Relaxed crystal structures

Fe6Al2C (P4/mmm), relaxed in r2SCAN:
{"group": "P4/mmm", "cell": {"a": 3.85, "c": 6.997}, "sites": [["Fe", "2e", 0, 0.5, 0.5], ["Fe", "2f", 0, 0.5, 0], ["Fe", "2g", 0, 0, 0.2777], ["Al", "2h", 0.5, 0.5, 0.2525], ["C", "1a", 0, 0, 0]]}

Ni6Zn2C (P4/mmm), relaxed in r2SCAN:
{"group": "P4/mmm", "cell": {"a": 3.712, "c": 6.936}, "sites": [["Ni", "2e", 0, 0.5, 0.5], ["Ni", "2f", 0, 0.5, 0], ["Ni", "2g", 0, 0, 0.2654], ["Zn", "2h", 0.5, 0.5, 0.262], ["C", "1a", 0, 0, 0]]}

Sc2Ni6C (P4/mmm), relaxed in r2SCAN:
{"group": "P4/mmm", "cell": {"a": 3.82, "c": 7.249}, "sites": [["Sc", "2g", 0, 0, 0.2612], ["Ni", "2e", 0, 0.5, 0.5], ["Ni", "2f", 0, 0.5, 0], ["Ni", "2h", 0.5, 0.5, 0.2612], ["C", "1c", 0.5, 0.5, 0]]}

Ni6Zn2C (Fm-3m), relaxed in r2SCAN:
{"group": "Fm-3m", "cell": {"a": 7.225}, "sites": [["Ni", "24e", 0.2568, 0, 0], ["Zn", "8c", 0.25, 0.25, 0.25], ["C", "4a", 0, 0, 0]]}
